Relaxed structures from a DFT study of Sn on Co's site at the prismatic ⟨a⟩ edge dislocation in Co (P63/mmc)

They can include metastable forms and reference structures, such as a clean host or a free molecule. Learned potentials proposed many of the starting structures, and made any amorphous part.

The defect in the dipole's cell (Co647Sn, net moment 1069.6 μB), relaxed in RPBE with the first 420 atoms held:
648
Lattice="34.2018 0 0 1.196 26.1624 0 0 0 8.156" pbc="T T T"
Co 23.13 1.136 0.001
Co 25.724 1.114 0.001
Co 20.522 1.218 0.001
Co 28.325 1.156 0.001
Co 30.947 1.248 0.001
Co 17.907 1.325 0.001
Co 15.282 1.448 0.001
Co 33.582 1.363 0.001
Co 12.645 1.569 0.001
Co 10.004 1.654 0.001
Co 21.863 3.33 0.001
Co 24.433 3.286 0.001
Co 27.003 3.29 0.001
Co 29.584 3.343 0.001
Co 19.279 3.416 0.001
Co 32.184 3.433 0.001
Co 0.604 3.548 0.001
Co 16.681 3.523 0.001
Co 14.055 3.643 0.001
Co 3.256 3.677 0.001
Co 5.948 3.788 0.001
Co 8.689 3.794 0.001
Co 11.393 3.764 0.001
Co 20.625 5.539 0.001
Co 23.17 5.476 0.001
Co 25.712 5.454 0
Co 28.258 5.478 0
Co 30.814 5.542 0
Co 18.069 5.632 0.001
Co 33.387 5.639 0
Co 15.489 5.74 0.001
Co 1.791 5.756 0
Co 4.462 5.893 0
Co 12.86 5.859 0.001
Co 7.307 5.96 0.001
Co 10.089 5.976 0.001
Co 24.451 7.643 0
Co 26.961 7.641 0
Co 21.945 7.691 0.001
Co 29.471 7.686 0
Co 19.448 7.778 0.001
Co 31.973 7.774 0
Co 16.964 7.889 0.001
Co 34.456 7.896 0.001
Co 14.511 8.026 0.001
Co 2.693 8.055 0.001
Co 12.108 8.194 0.001
Co 5.075 8.252 0.001
Co 7.418 8.374 0.002
Co 9.756 8.363 0.001
Co 25.699 9.824 0
Co 28.177 9.848 0
Co 20.755 9.941 0.001
Co 23.222 9.857 0
Co 30.647 9.928 0
Co 33.101 10.05 0.001
Co 18.301 10.056 0.001
Co 1.332 10.203 0.001
Co 15.864 10.191 0.001
Co 13.442 10.341 0.001
Co 24.464 12.03 0
Co 26.921 12.021 0
Co 22.016 12.106 0.001
Co 29.372 12.085 0
Co 19.579 12.227 0.001
Co 31.811 12.207 0.001
Co 17.148 12.363 0.001
Co 25.688 14.207 0
Co 28.122 14.243 0
Co 23.255 14.27 0
Co 20.83 14.395 0.001
Co 30.55 14.361 0
Co 18.404 14.535 0.001
Co 24.494 16.426 0
Co 26.886 16.402 0
Co 29.284 16.504 0
Co 22.092 16.554 0.001
Co 19.679 16.699 0.001
Co 17.246 16.829 0.001
Co 23.391 18.729 0.001
Co 25.705 18.685 0
Co 28.006 18.699 0
Co 30.348 18.81 0.001
Co 21.021 18.854 0.001
Co 18.587 18.973 0.001
Co 22.736 20.983 0.001
Co 25.505 20.987 0.001
Co 28.481 20.964 0.001
Co 31.164 21.04 0.001
Co 20.099 21.076 0.001
Co 17.513 21.182 0.001
Co 24.211 23.03 0.001
Co 26.966 22.966 0.001
Co 21.553 23.127 0.001
Co 29.68 23.074 0.001
Co 18.925 23.246 0.001
Co 32.335 23.191 0.001
Co 16.319 23.366 0.001
Co 25.616 25.117 0.001
Co 28.252 25.14 0.001
Co 22.968 25.197 0.001
Co 30.901 25.236 0.001
Co 20.338 25.301 0.001
Co 17.711 25.425 0.001
Co 33.546 25.354 0.001
Co 15.089 25.548 0.001
Co 21.805 0.52 2.04
Co 24.421 0.459 2.04
Co 27.035 0.479 2.04
Co 19.189 0.621 2.04
Co 29.657 0.562 2.04
Co 16.566 0.744 2.04
Co 32.291 0.679 2.04
Co 13.939 0.867 2.04
Co 11.309 0.97 2.04
Co 23.138 2.623 2.04
Co 25.718 2.604 2.04
Co 28.304 2.644 2.04
Co 20.552 2.698 2.04
Co 30.901 2.732 2.04
Co 17.96 2.802 2.04
Co 33.513 2.845 2.04
Co 15.352 2.922 2.04
Co 1.942 2.969 2.04
Co 12.724 3.042 2.04
Co 4.597 3.087 2.04
Co 10.064 3.137 2.04
Co 7.308 3.195 2.04
Co 21.884 4.802 2.04
Co 24.435 4.759 2.039
Co 26.988 4.764 2.04
Co 29.547 4.817 2.04
Co 19.329 4.884 2.04
Co 32.116 4.905 2.04
Co 0.498 5.011 2.04
Co 16.766 4.986 2.04
Co 3.113 5.12 2.04
Co 14.178 5.092 2.04
Co 5.794 5.2 2.04
Co 8.76 5.176 2.04
Co 11.54 5.184 2.04
Co 23.183 6.936 2.039
Co 25.704 6.915 2.039
Co 28.227 6.94 2.039
Co 20.671 6.998 2.04
Co 30.746 7.003 2.039
Co 18.172 7.089 2.04
Co 33.251 7.098 2.04
Co 1.523 7.213 2.04
Co 15.695 7.195 2.04
Co 3.937 7.349 2.04
Co 13.263 7.314 2.04
Co 10.896 7.438 2.04
Co 6.281 7.463 2.041
Co 8.582 7.479 2.041
Co 21.96 9.141 2.04
Co 24.448 9.093 2.039
Co 26.944 9.091 2.039
Co 29.437 9.137 2.039
Co 19.489 9.227 2.04
Co 31.914 9.225 2.04
Co 17.037 9.339 2.04
Co 34.367 9.346 2.04
Co 2.593 9.495 2.04
Co 14.605 9.47 2.04
Co 12.192 9.616 2.04
Co 23.212 11.297 2.04
Co 25.688 11.263 2.039
Co 28.169 11.288 2.039
Co 20.752 11.383 2.04
Co 30.635 11.369 2.039
Co 18.31 11.501 2.04
Co 33.081 11.494 2.04
Co 15.879 11.634 2.04
Co 26.918 13.445 2.039
Co 21.997 13.539 2.04
Co 24.45 13.456 2.039
Co 29.378 13.515 2.039
Co 31.818 13.644 2.04
Co 19.564 13.668 2.04
Co 17.136 13.806 2.04
Co 25.687 15.6 2.039
Co 28.112 15.644 2.039
Co 23.259 15.68 2.039
Co 20.842 15.829 2.04
Co 30.534 15.785 2.04
Co 18.42 15.979 2.04
Co 24.53 17.805 2.039
Co 26.868 17.79 2.039
Co 29.211 17.906 2.04
Co 22.177 17.977 2.04
Co 19.773 18.144 2.04
Co 24.181 20.189 2.04
Co 26.966 20.205 2.04
Co 21.416 20.31 2.04
Co 29.812 20.266 2.04
Co 18.789 20.428 2.04
Co 22.882 22.404 2.04
Co 25.585 22.369 2.04
Co 28.327 22.375 2.04
Co 20.222 22.526 2.04
Co 31.02 22.483 2.04
Co 17.597 22.646 2.04
Co 24.272 24.513 2.04
Co 26.94 24.482 2.04
Co 21.631 24.599 2.04
Co 29.596 24.552 2.04
Co 18.995 24.721 2.04
Co 32.25 24.669 2.04
Co 16.37 24.843 2.04
Co 23.13 1.136 4.079
Co 25.724 1.114 4.079
Co 20.522 1.218 4.079
Co 28.325 1.156 4.079
Co 30.947 1.248 4.079
Co 17.907 1.325 4.079
Co 15.282 1.448 4.079
Co 33.582 1.363 4.079
Co 12.645 1.569 4.079
Co 10.004 1.654 4.079
Co 21.863 3.33 4.079
Co 24.433 3.286 4.079
Co 27.003 3.29 4.079
Co 29.584 3.343 4.079
Co 19.279 3.416 4.079
Co 32.184 3.433 4.079
Co 0.604 3.548 4.078
Co 16.681 3.523 4.079
Co 14.055 3.643 4.079
Co 3.256 3.677 4.079
Co 5.948 3.788 4.079
Co 8.689 3.794 4.079
Co 11.393 3.764 4.079
Co 20.625 5.539 4.079
Co 23.17 5.476 4.079
Co 25.712 5.454 4.078
Co 28.258 5.478 4.078
Co 30.814 5.542 4.078
Co 18.069 5.632 4.079
Co 33.387 5.639 4.078
Co 15.489 5.74 4.079
Co 1.791 5.756 4.078
Co 4.462 5.893 4.078
Co 12.86 5.859 4.079
Co 7.307 5.96 4.079
Co 10.089 5.976 4.079
Co 24.451 7.643 4.078
Co 26.961 7.641 4.078
Co 21.945 7.691 4.079
Co 29.471 7.686 4.078
Co 19.448 7.778 4.079
Co 31.973 7.774 4.078
Co 16.964 7.889 4.079
Co 34.456 7.897 4.079
Co 14.511 8.026 4.079
Co 2.693 8.055 4.079
Co 12.108 8.194 4.079
Co 5.075 8.252 4.079
Co 7.418 8.374 4.08
Co 9.756 8.363 4.079
Co 25.699 9.824 4.078
Co 28.177 9.848 4.078
Co 20.755 9.941 4.079
Co 23.222 9.857 4.078
Co 30.647 9.928 4.078
Co 33.101 10.05 4.079
Co 18.301 10.056 4.079
Co 1.332 10.203 4.079
Co 15.864 10.191 4.079
Co 13.442 10.341 4.079
Co 24.464 12.03 4.078
Co 26.921 12.021 4.078
Co 22.016 12.106 4.079
Co 29.372 12.085 4.078
Co 19.579 12.227 4.079
Co 31.811 12.207 4.079
Co 17.148 12.363 4.079
Co 25.688 14.207 4.078
Co 28.122 14.243 4.078
Co 23.255 14.27 4.078
Co 20.83 14.395 4.079
Co 30.55 14.361 4.078
Co 18.404 14.535 4.079
Co 24.494 16.426 4.078
Co 26.886 16.402 4.078
Co 29.284 16.504 4.078
Co 22.092 16.554 4.079
Co 19.679 16.699 4.079
Co 17.246 16.829 4.079
Co 23.391 18.729 4.079
Co 25.705 18.685 4.078
Co 28.006 18.699 4.078
Co 30.348 18.81 4.079
Co 21.021 18.854 4.079
Co 18.587 18.973 4.079
Co 22.736 20.983 4.079
Co 25.505 20.987 4.079
Co 28.481 20.964 4.079
Co 31.164 21.04 4.079
Co 20.099 21.076 4.079
Co 17.513 21.182 4.079
Co 24.211 23.03 4.079
Co 26.966 22.966 4.079
Co 21.553 23.127 4.079
Co 29.68 23.074 4.079
Co 18.925 23.246 4.079
Co 32.335 23.191 4.079
Co 16.319 23.366 4.079
Co 25.616 25.117 4.079
Co 28.252 25.14 4.079
Co 22.968 25.197 4.079
Co 30.901 25.236 4.079
Co 20.338 25.301 4.079
Co 17.711 25.425 4.079
Co 33.546 25.354 4.079
Co 15.089 25.548 4.079
Co 21.805 0.52 6.118
Co 24.421 0.459 6.118
Co 27.035 0.479 6.118
Co 19.189 0.621 6.118
Co 29.657 0.562 6.118
Co 16.566 0.744 6.118
Co 32.291 0.679 6.118
Co 13.939 0.867 6.118
Co 11.309 0.97 6.118
Co 23.138 2.623 6.118
Co 25.718 2.604 6.118
Co 28.304 2.644 6.118
Co 20.552 2.698 6.118
Co 30.901 2.732 6.118
Co 17.96 2.802 6.118
Co 33.513 2.845 6.118
Co 15.352 2.922 6.118
Co 1.942 2.969 6.118
Co 12.724 3.042 6.118
Co 4.597 3.087 6.118
Co 10.064 3.137 6.118
Co 7.308 3.195 6.118
Co 21.884 4.802 6.118
Co 24.435 4.759 6.117
Co 26.988 4.764 6.118
Co 29.547 4.817 6.118
Co 19.329 4.884 6.118
Co 32.116 4.905 6.118
Co 0.498 5.011 6.118
Co 16.766 4.986 6.118
Co 3.113 5.12 6.118
Co 14.178 5.092 6.118
Co 5.794 5.2 6.118
Co 8.76 5.176 6.118
Co 11.54 5.184 6.118
Co 23.183 6.936 6.117
Co 25.704 6.915 6.117
Co 28.227 6.94 6.117
Co 20.671 6.998 6.118
Co 30.746 7.003 6.117
Co 18.172 7.089 6.118
Co 33.251 7.098 6.118
Co 1.523 7.213 6.118
Co 15.695 7.195 6.118
Co 3.937 7.349 6.118
Co 13.263 7.314 6.118
Co 10.896 7.438 6.118
Co 6.281 7.463 6.119
Co 8.582 7.479 6.119
Co 21.96 9.141 6.118
Co 24.448 9.093 6.117
Co 26.944 9.091 6.117
Co 29.437 9.137 6.117
Co 19.489 9.227 6.118
Co 31.914 9.225 6.118
Co 17.037 9.339 6.118
Co 34.367 9.346 6.118
Co 2.593 9.495 6.118
Co 14.605 9.47 6.118
Co 12.192 9.616 6.118
Co 23.212 11.297 6.118
Co 25.688 11.263 6.117
Co 28.169 11.288 6.117
Co 20.752 11.383 6.118
Co 30.635 11.369 6.117
Co 18.31 11.501 6.118
Co 33.081 11.494 6.118
Co 15.879 11.634 6.118
Co 26.918 13.445 6.117
Co 21.997 13.539 6.118
Co 24.45 13.456 6.117
Co 29.378 13.515 6.117
Co 31.818 13.644 6.118
Co 19.564 13.668 6.118
Co 17.136 13.806 6.118
Co 25.687 15.6 6.117
Co 28.112 15.644 6.117
Co 23.259 15.68 6.117
Co 20.842 15.829 6.118
Co 30.534 15.785 6.118
Co 18.42 15.979 6.118
Co 24.53 17.805 6.117
Co 26.868 17.79 6.117
Co 29.211 17.906 6.117
Co 22.177 17.977 6.118
Co 19.773 18.144 6.118
Co 24.181 20.189 6.118
Co 26.966 20.205 6.118
Co 21.416 20.31 6.118
Co 29.812 20.266 6.118
Co 18.789 20.428 6.118
Co 22.882 22.404 6.118
Co 25.585 22.369 6.118
Co 28.327 22.375 6.118
Co 20.222 22.526 6.118
Co 31.02 22.483 6.118
Co 17.597 22.646 6.118
Co 24.272 24.513 6.118
Co 26.94 24.482 6.118
Co 21.631 24.599 6.118
Co 29.596 24.552 6.118
Co 18.995 24.721 6.118
Co 32.25 24.669 6.118
Co 16.37 24.843 6.118
Co 2.025 1.492 0.001
Co 4.68 1.609 0.001
Co 7.336 1.68 0.001
Co 3.749 10.369 0.002
Co 6.171 10.51 0.001
Co 11.026 10.483 0.002
Co 8.598 10.558 0.001
Co 34.239 12.358 0.001
Co 2.464 12.511 0.001
Co 14.721 12.5 0.001
Co 4.902 12.634 0.001
Co 12.287 12.625 0.001
Co 7.365 12.702 0.004
Co 9.836 12.699 0.001
Co 32.973 14.515 0.001
Co 1.2 14.663 0.001
Co 15.974 14.667 0.001
Co 3.646 14.787 0.002
Co 6.11 14.848 0.004
Co 13.533 14.783 0.001
Co 8.598 14.875 0.004
Co 11.072 14.865 0.003
Co 31.69 16.663 0.001
Co 34.115 16.812 0.001
Co 2.364 16.935 0.003
Co 14.797 16.939 0.001
Co 12.327 17.025 0.003
Co 32.754 18.947 0.002
Co 1.017 19.064 0.001
Co 16.115 19.08 0.002
Co 3.507 19.166 0.004
Co 11.125 19.237 0.004
Co 13.623 19.17 0.001
Co 33.773 21.151 0.001
Co 2.146 21.263 0.004
Co 14.958 21.286 0.001
Co 4.704 21.362 0.004
Co 9.87 21.424 0.005
Co 12.412 21.372 0.004
Co 34.957 23.32 0.001
Co 3.364 23.439 0.001
Co 5.97 23.52 0.002
Co 13.734 23.474 0.001
Co 8.564 23.562 0.002
Co 11.152 23.553 0.001
Co 1.979 25.486 0.002
Co 4.617 25.601 0.001
Co 7.243 25.685 0.001
Co 9.859 25.707 0.001
Co 12.478 25.651 0.002
Co 7.337 17.017 0.085
Co 5.998 19.251 0.088
Co 8.631 19.278 0.088
Co 0.729 0.808 2.04
Co 3.375 0.926 2.04
Co 6.024 1.023 2.04
Co 8.662 1.049 2.04
Co 5 9.652 2.04
Co 9.791 9.738 2.04
Co 7.399 9.758 2.041
Co 1.308 11.642 2.04
Co 3.73 11.793 2.04
Co 13.456 11.772 2.04
Co 6.159 11.912 2.04
Co 11.032 11.892 2.04
Co 8.598 11.951 2.04
Co 34.243 13.798 2.04
Co 2.468 13.95 2.04
Co 14.708 13.94 2.04
Co 4.904 14.066 2.04
Co 7.362 14.132 2.04
Co 9.826 14.126 2.04
Co 12.271 14.059 2.04
Co 32.949 15.954 2.04
Co 1.177 16.105 2.04
Co 15.984 16.11 2.04
Co 3.63 16.23 2.04
Co 13.533 16.224 2.04
Co 6.09 16.294 2.04
Co 8.599 16.321 2.04
Co 11.065 16.306 2.04
Co 31.588 18.102 2.04
Co 17.321 18.278 2.04
Co 34.02 18.26 2.04
Co 2.294 18.384 2.04
Co 14.842 18.387 2.04
Co 4.784 18.468 2.04
Co 7.32 18.524 2.04
Co 9.856 18.515 2.04
Co 12.35 18.473 2.04
Co 32.482 20.403 2.04
Co 16.214 20.536 2.04
Co 35.084 20.521 2.04
Co 3.454 20.623 2.04
Co 13.662 20.627 2.04
Co 6.011 20.711 2.04
Co 8.577 20.735 2.04
Co 11.119 20.693 2.04
Co 33.67 22.612 2.04
Co 2.086 22.732 2.04
Co 4.686 22.831 2.04
Co 12.422 22.841 2.04
Co 15.002 22.752 2.04
Co 7.276 22.877 2.04
Co 9.853 22.891 2.04
Co 34.893 24.799 2.04
Co 3.324 24.92 2.04
Co 5.951 25.01 2.04
Co 11.151 25.036 2.04
Co 13.759 24.952 2.04
Co 8.555 25.054 2.04
Co 7.337 17.017 3.994
Co 5.998 19.252 3.991
Co 8.631 19.278 3.992
Co 2.025 1.492 4.079
Co 4.68 1.609 4.079
Co 7.336 1.68 4.079
Co 3.749 10.369 4.079
Co 6.171 10.51 4.079
Co 11.026 10.483 4.079
Co 8.598 10.558 4.079
Co 34.239 12.358 4.079
Co 2.464 12.511 4.079
Co 14.721 12.5 4.079
Co 4.902 12.634 4.08
Co 12.287 12.626 4.079
Co 7.365 12.702 4.076
Co 9.836 12.699 4.08
Co 32.973 14.515 4.079
Co 1.2 14.663 4.079
Co 15.974 14.667 4.079
Co 3.646 14.787 4.078
Co 6.11 14.848 4.076
Co 13.533 14.783 4.079
Co 8.598 14.875 4.076
Co 11.072 14.865 4.078
Co 31.69 16.663 4.078
Co 34.115 16.812 4.079
Co 2.364 16.935 4.077
Co 14.797 16.939 4.079
Co 4.839 17.019 4.09
Co 12.327 17.025 4.078
Co 9.839 17.067 4.089
Co 32.754 18.947 4.078
Co 1.017 19.064 4.079
Co 16.115 19.08 4.078
Co 3.507 19.166 4.076
Co 11.125 19.237 4.076
Co 13.623 19.17 4.079
Co 33.773 21.151 4.079
Co 2.146 21.263 4.076
Co 14.958 21.286 4.079
Co 4.704 21.362 4.075
Co 7.291 21.403 4.09
Co 9.87 21.424 4.075
Co 12.412 21.372 4.076
Co 34.957 23.32 4.079
Co 3.364 23.439 4.079
Co 5.97 23.52 4.078
Co 13.734 23.474 4.079
Co 8.564 23.562 4.078
Co 11.152 23.553 4.079
Co 1.979 25.486 4.078
Co 4.617 25.601 4.079
Co 7.243 25.685 4.079
Co 9.859 25.707 4.079
Co 12.478 25.651 4.078
Co 0.727 0.81 6.118
Co 3.374 0.929 6.118
Co 6.024 1.026 6.118
Co 8.662 1.052 6.118
Co 5 9.65 6.118
Co 9.792 9.735 6.118
Co 7.399 9.755 6.119
Co 1.306 11.641 6.118
Co 3.728 11.789 6.118
Co 13.457 11.771 6.118
Co 6.159 11.908 6.118
Co 8.599 11.946 6.118
Co 11.034 11.887 6.118
Co 34.241 13.798 6.118
Co 2.465 13.947 6.118
Co 14.709 13.94 6.118
Co 4.901 14.06 6.118
Co 7.363 14.109 6.118
Co 9.829 14.12 6.118
Co 12.274 14.056 6.118
Co 32.946 15.954 6.118
Co 1.171 16.105 6.118
Co 15.987 16.11 6.118
Co 3.614 16.222 6.118
Co 6.067 16.227 6.118
Co 13.539 16.223 6.118
Co 8.623 16.255 6.118
Co 11.082 16.298 6.118
Co 31.586 18.102 6.118
Co 17.323 18.278 6.118
Co 34.013 18.261 6.118
Co 2.283 18.385 6.118
Co 14.849 18.387 6.118
Co 4.711 18.476 6.118
Sn 7.32 18.534 6.118
Co 9.93 18.524 6.118
Co 12.361 18.474 6.118
Co 32.479 20.403 6.118
Co 16.216 20.536 6.118
Co 35.08 20.523 6.118
Co 3.435 20.634 6.118
Co 13.668 20.629 6.118
Co 11.139 20.704 6.118
Co 5.96 20.773 6.118
Co 8.627 20.8 6.118
Co 33.668 22.613 6.118
Co 2.082 22.735 6.118
Co 4.677 22.842 6.118
Co 12.427 22.844 6.118
Co 15.004 22.753 6.118
Co 7.276 22.9 6.118
Co 9.861 22.902 6.118
Co 34.891 24.801 6.118
Co 3.318 24.927 6.118
Co 5.948 25.017 6.118
Co 11.156 25.043 6.118
Co 13.76 24.954 6.118
Co 8.558 25.061 6.118
Co 4.839 17.02 8.146
Co 9.839 17.067 8.146
Co 7.291 21.403 8.146

The defect in the perfect supercell (Co255Sn, net moment 419.9 μB), relaxed in RPBE with the first 38 atoms held:
256
Lattice="20.1267 0 0 10.0633 17.4302 0 0 0 8.156" pbc="T T T"
Co 10.063 1.453 0
Co 10.063 5.81 0
Co 8.805 7.989 0
Co 11.321 7.989 0
Co 15.095 10.168 0
Co 25.159 10.168 0
Co 18.869 12.346 0
Co 21.385 12.346 0
Co 20.127 14.525 0
Co 10.063 2.905 2.039
Co 10.063 7.263 2.039
Co 6.29 9.441 2.039
Co 13.837 9.441 2.039
Co 17.611 11.62 2.039
Co 20.127 11.62 2.039
Co 22.643 11.62 2.039
Co 18.869 13.799 2.039
Co 21.385 13.799 2.039
Co 20.127 15.978 2.039
Co 10.063 1.453 4.078
Co 10.063 5.81 4.078
Co 8.805 7.989 4.078
Co 11.321 7.989 4.078
Co 15.095 10.168 4.078
Co 25.159 10.168 4.078
Co 18.869 12.346 4.078
Co 21.385 12.346 4.078
Co 20.127 14.525 4.078
Co 10.063 2.905 6.117
Co 10.063 7.263 6.117
Co 6.29 9.441 6.117
Co 13.837 9.441 6.117
Co 17.611 11.62 6.117
Co 20.127 11.62 6.117
Co 22.643 11.62 6.117
Co 18.869 13.799 6.117
Co 21.385 13.799 6.117
Co 20.127 15.978 6.117
Co 2.617 1.45 -0.001
Co 17.513 1.45 0.001
Co 5.057 1.454 0
Co 7.561 1.455 0
Co 12.568 1.456 0
Co 15.073 1.455 0
Sn 20.128 1.453 0
Co 3.797 3.645 -0.001
Co 6.301 3.636 0
Co 8.81 3.634 0
Co 11.32 3.635 0
Co 13.829 3.636 0
Co 16.333 3.645 0
Co 18.825 3.72 0
Co 21.433 3.721 -0.001
Co 5.041 5.818 0
Co 7.552 5.813 0
Co 12.576 5.814 0
Co 15.089 5.818 0
Co 17.601 5.831 0
Co 20.128 5.843 0
Co 22.656 5.831 0
Co 6.294 7.992 0
Co 13.834 7.991 0
Co 16.347 8 0
Co 18.867 8.001 0
Co 21.39 8.001 0
Co 23.91 8 0
Co 7.55 10.165 0
Co 10.065 10.164 0
Co 12.58 10.164 0
Co 17.611 10.172 0
Co 20.128 10.173 0
Co 22.646 10.172 0
Co 8.806 12.337 0
Co 11.325 12.337 0
Co 13.843 12.336 0
Co 16.357 12.344 0
Co 23.9 12.345 0
Co 26.413 12.336 0
Co 10.066 14.501 0
Co 12.592 14.506 0
Co 15.105 14.518 0
Co 17.616 14.524 0
Co 22.641 14.524 0
Co 25.153 14.518 0
Co 27.665 14.505 0
Co 11.376 16.622 0
Co 28.88 16.62 0.001
Co 13.866 16.689 0
Co 16.366 16.702 0
Co 18.875 16.704 0
Co 21.383 16.705 0
Co 23.891 16.703 0
Co 26.391 16.69 0
Co 3.799 0.715 2.042
Co 6.3 0.723 2.039
Co 8.807 0.724 2.04
Co 11.316 0.725 2.04
Co 13.823 0.724 2.039
Co 16.324 0.716 2.043
Co 2.52 2.908 2.028
Co 5.034 2.903 2.04
Co 7.549 2.904 2.039
Co 12.574 2.905 2.039
Co 15.088 2.904 2.041
Co 17.603 2.908 2.03
Co 3.773 5.087 2.04
Co 6.29 5.084 2.039
Co 8.804 5.083 2.039
Co 11.318 5.084 2.039
Co 13.832 5.085 2.039
Co 16.349 5.087 2.041
Co 18.861 5.111 2.042
Co 21.387 5.111 2.042
Co 5.032 7.264 2.039
Co 7.546 7.261 2.039
Co 12.577 7.263 2.039
Co 15.091 7.264 2.039
Co 17.605 7.274 2.039
Co 20.125 7.278 2.042
Co 22.645 7.274 2.039
Co 8.804 9.439 2.039
Co 11.32 9.44 2.039
Co 16.351 9.445 2.039
Co 18.866 9.448 2.039
Co 21.384 9.448 2.039
Co 23.9 9.444 2.04
Co 7.545 11.616 2.039
Co 10.062 11.616 2.039
Co 12.579 11.616 2.039
Co 15.097 11.617 2.039
Co 25.155 11.616 2.04
Co 8.801 13.794 2.041
Co 11.322 13.794 2.041
Co 13.844 13.788 2.039
Co 16.358 13.793 2.039
Co 23.894 13.794 2.039
Co 26.407 13.788 2.039
Co 10.062 15.97 2.03
Co 12.599 15.958 2.042
Co 15.108 15.968 2.042
Co 17.616 15.974 2.039
Co 22.635 15.974 2.039
Co 25.143 15.969 2.042
Co 27.651 15.958 2.043
Co 1.308 0.695 2.125
Co 18.815 0.695 2.124
Co 20.125 2.964 2.124
Co 2.543 1.459 4.078
Co 5.046 1.455 4.078
Co 7.555 1.455 4.078
Co 12.574 1.456 4.078
Co 15.084 1.456 4.078
Co 17.588 1.459 4.079
Co 20.128 1.454 4.078
Co 3.78 3.635 4.078
Co 6.296 3.635 4.078
Co 8.809 3.634 4.078
Co 11.321 3.634 4.078
Co 13.835 3.636 4.078
Co 16.35 3.636 4.078
Co 18.854 3.652 4.078
Co 21.404 3.651 4.078
Co 5.038 5.814 4.078
Co 7.551 5.812 4.078
Co 12.578 5.813 4.078
Co 15.092 5.814 4.078
Co 17.604 5.822 4.078
Co 20.128 5.821 4.078
Co 22.652 5.822 4.078
Co 6.293 7.991 4.078
Co 13.836 7.99 4.078
Co 16.349 7.995 4.078
Co 18.868 7.996 4.078
Co 21.389 7.996 4.078
Co 23.907 7.994 4.078
Co 7.55 10.167 4.078
Co 10.065 10.166 4.078
Co 12.58 10.166 4.078
Co 17.611 10.17 4.078
Co 20.128 10.171 4.078
Co 22.645 10.171 4.078
Co 8.808 12.342 4.078
Co 11.323 12.342 4.078
Co 13.84 12.341 4.078
Co 16.355 12.345 4.078
Co 23.901 12.346 4.078
Co 26.417 12.341 4.078
Co 10.066 14.521 4.078
Co 12.586 14.514 4.078
Co 15.101 14.521 4.078
Co 17.614 14.525 4.078
Co 22.643 14.525 4.078
Co 25.157 14.521 4.078
Co 27.671 14.514 4.078
Co 11.332 16.681 4.078
Co 13.848 16.7 4.078
Co 16.362 16.704 4.078
Co 18.873 16.704 4.078
Co 21.385 16.705 4.078
Co 23.896 16.705 4.078
Co 26.411 16.701 4.079
Co 28.927 16.681 4.078
Co 1.308 0.695 6.031
Co 18.815 0.695 6.034
Co 20.125 2.965 6.031
Co 3.799 0.716 6.113
Co 6.3 0.723 6.117
Co 8.807 0.724 6.116
Co 11.316 0.725 6.116
Co 13.823 0.723 6.117
Co 16.325 0.716 6.114
Co 2.52 2.908 6.127
Co 5.035 2.903 6.115
Co 7.549 2.904 6.117
Co 12.575 2.905 6.117
Co 15.089 2.904 6.116
Co 17.603 2.907 6.128
Co 3.774 5.087 6.115
Co 6.29 5.084 6.117
Co 8.804 5.083 6.117
Co 11.318 5.084 6.117
Co 13.833 5.085 6.117
Co 16.349 5.087 6.116
Co 18.862 5.111 6.114
Co 21.388 5.111 6.113
Co 5.032 7.264 6.117
Co 7.546 7.262 6.117
Co 12.577 7.263 6.117
Co 15.091 7.264 6.117
Co 17.605 7.274 6.117
Co 20.125 7.278 6.114
Co 22.645 7.274 6.117
Co 8.804 9.439 6.117
Co 11.32 9.44 6.117
Co 16.351 9.445 6.117
Co 18.866 9.448 6.117
Co 21.384 9.448 6.117
Co 23.9 9.444 6.116
Co 7.545 11.617 6.117
Co 10.062 11.616 6.117
Co 12.579 11.616 6.117
Co 15.097 11.617 6.117
Co 25.155 11.616 6.116
Co 8.802 13.794 6.116
Co 11.322 13.794 6.116
Co 13.844 13.788 6.117
Co 16.358 13.794 6.117
Co 23.894 13.794 6.117
Co 26.407 13.788 6.117
Co 10.062 15.97 6.127
Co 12.599 15.958 6.114
Co 15.108 15.968 6.114
Co 17.616 15.974 6.117
Co 22.635 15.974 6.117
Co 25.143 15.969 6.114
Co 27.651 15.959 6.114
